Relaxed structures: LuCu6O8

The amount of Ag in LuCu6O8 was varied, by putting it in place of one Cu atom in cells of 30 and 15 atoms. In each cell the atoms and the lattice relaxed.

Ag substituting for Cu in LuCu6O8 (Fm-3m), 8.33% Ag, relaxed in r2SCAN:
{"group": "Pmmm", "cell": {"a": 6.546, "b": 6.569, "c": 9.159}, "sites": [["Ag", "1b", 0.5, 0, 0], ["Cu", "8A", 0.2448, 0.2518, 0.2547], ["Cu", "1d", 0.5, 0, 0.5], ["Cu", "1e", 0, 0.5, 0], ["Cu", "1g", 0, 0.5, 0.5], ["Lu", "1a", 0, 0, 0], ["Lu", "1h", 0.5, 0.5, 0.5], ["O", "4u", 0, 0.2912, 0.1428], ["O", "4v", 0.5, 0.2139, 0.3562], ["O", "4w", 0.2655, 0, 0.1594], ["O", "4x", 0.2136, 0.5, 0.3577]]}

Ag substituting for Cu in LuCu6O8 (Fm-3m), 8.33% Ag, relaxed in PBEsol:
{"group": "Pmmm", "cell": {"a": 6.533, "b": 6.546, "c": 9.147}, "sites": [["Ag", "1b", 0.5, 0, 0], ["Cu", "8A", 0.2457, 0.2521, 0.2541], ["Cu", "1d", 0.5, 0, 0.5], ["Cu", "1e", 0, 0.5, 0], ["Cu", "1g", 0, 0.5, 0.5], ["Lu", "1a", 0, 0, 0], ["Lu", "1h", 0.5, 0.5, 0.5], ["O", "4u", 0, 0.2899, 0.1428], ["O", "4v", 0.5, 0.2142, 0.3566], ["O", "4w", 0.2681, 0, 0.1568], ["O", "4x", 0.2138, 0.5, 0.358]]}

Ag substituting for Cu in LuCu6O8 (Fm-3m), 8.33% Ag, relaxed in HSE06:
{"group": "Pmmm", "cell": {"a": 6.557, "b": 6.595, "c": 9.188}, "sites": [["Ag", "1b", 0.5, 0, 0], ["Cu", "8A", 0.243, 0.252, 0.2554], ["Cu", "1d", 0.5, 0, 0.5], ["Cu", "1e", 0, 0.5, 0], ["Cu", "1g", 0, 0.5, 0.5], ["Lu", "1a", 0, 0, 0], ["Lu", "1h", 0.5, 0.5, 0.5], ["O", "4u", 0, 0.2934, 0.1421], ["O", "4v", 0.5, 0.2149, 0.3539], ["O", "4w", 0.2587, 0, 0.1656], ["O", "4x", 0.2134, 0.5, 0.3578]]}

Ag substituting for Cu in LuCu6O8 (Fm-3m), 16.7% Ag, relaxed in r2SCAN:
{"group": "Immm", "cell": {"a": 6.642, "b": 6.654, "c": 9.094}, "sites": [["Ag", "2d", 0, 0.5, 0], ["Cu", "2b", 0, 0.5, 0.5], ["Cu", "8k", 0.25, 0.25, 0.25], ["Lu", "2a", 0, 0, 0], ["O", "8l", 0, 0.2638, 0.1572], ["O", "8m", 0.2097, 0.5, 0.356]]}

Ag substituting for Cu in LuCu6O8 (Fm-3m), 16.7% Ag, relaxed in PBEsol:
{"group": "Immm", "cell": {"a": 6.611, "b": 6.623, "c": 9.109}, "sites": [["Ag", "2d", 0, 0.5, 0], ["Cu", "2b", 0, 0.5, 0.5], ["Cu", "8k", 0.25, 0.25, 0.25], ["Lu", "2a", 0, 0, 0], ["O", "8l", 0, 0.267, 0.1548], ["O", "8m", 0.2111, 0.5, 0.3565]]}

Ag substituting for Cu in LuCu6O8 (Fm-3m), 16.7% Ag, relaxed in HSE06:
{"group": "Immm", "cell": {"a": 6.658, "b": 6.695, "c": 9.097}, "sites": [["Ag", "2d", 0, 0.5, 0], ["Cu", "2b", 0, 0.5, 0.5], ["Cu", "8k", 0.25, 0.25, 0.25], ["Lu", "2a", 0, 0, 0], ["O", "8l", 0, 0.2576, 0.1612], ["O", "8m", 0.207, 0.5, 0.3554]]}
